Computed properties of Ag3Ga2AlS6 (I-4)

Ag3Ga2AlS6 was built from Ag3Ga2AlSe6 (I-4; itself a constructed crystal) by replacing Se by S.

How was it computed?
We optimised the atoms and lattice with plane-wave r2SCAN in VASP, keeping the symmetry. We then ran the hybrid HSE06 (VASP) on the result. For comparison we relaxed it with PBEsol (VASP).

Computing times, on virtual CPUs of a shared Intel Xeon server
Method | k-points | One run
r2SCAN (VASP) | 4×4×4 | 3.3 min on 8 CPUs
PBEsol (VASP) | 4×4×4 | 2.8 min on 4 CPUs
HSE06 (VASP) | 2×2×2 | 5.2 min on 16 CPUs
One run is the wall time to compute the 24-atom cell from scratch, at fixed geometry with those k-points, plus any analysis of its bands, orbitals and charges, which differs between methods.

The formation energy's elemental references include the S8 molecule.

Where are the atoms?
data_Ag3Ga2AlS6
_symmetry_space_group_name_H-M 'I-4'
_symmetry_Int_Tables_number 82
_cell_length_a 5.743
_cell_length_b 5.743
_cell_length_c 31.121
_cell_angle_alpha 90
_cell_angle_beta 90
_cell_angle_gamma 90
loop_
_atom_site_label
_atom_site_fract_x
_atom_site_fract_y
_atom_site_fract_z
Al1 0 0.5 0.0832
Ga1 0 0 0.5
Ga2 0.5 0 0.25
Ga3 0 0 0.1665
S1 0.2489 0.2925 0.3757
S2 0.2483 0.2922 0.042
S3 0.2506 0.2117 0.2081
Ag1 0 0 0
Ag2 0 0.5 0.25
Ag3 0 0 0.3343
Ag4 0.5 0 0.0831

What does the calculation predict?
Band gap (eV): r2SCAN gives 1.85, HSE06 gives 2.57, PBEsol gives 1.24
Formation energy (eV/atom): r2SCAN gives −0.733, PBEsol gives −0.602
Volume per atom (Å³): r2SCAN gives 21.38, PBEsol gives 20.84
Harmonic-mean electron mass (m_e): r2SCAN gives 0.205, PBEsol gives 0.164
Harmonic-mean hole mass (m_e): r2SCAN gives 0.69, PBEsol gives 0.47

In r2SCAN the gap is direct; the valence edge is mainly S p and Ag d; the conduction edge is mainly S s, Ag s and Ga s.

What is known of its stability?
At 0 K, the machine-learned potential PET-OMat-S+D3(BJ) finds no imaginary vibration at the zone centre.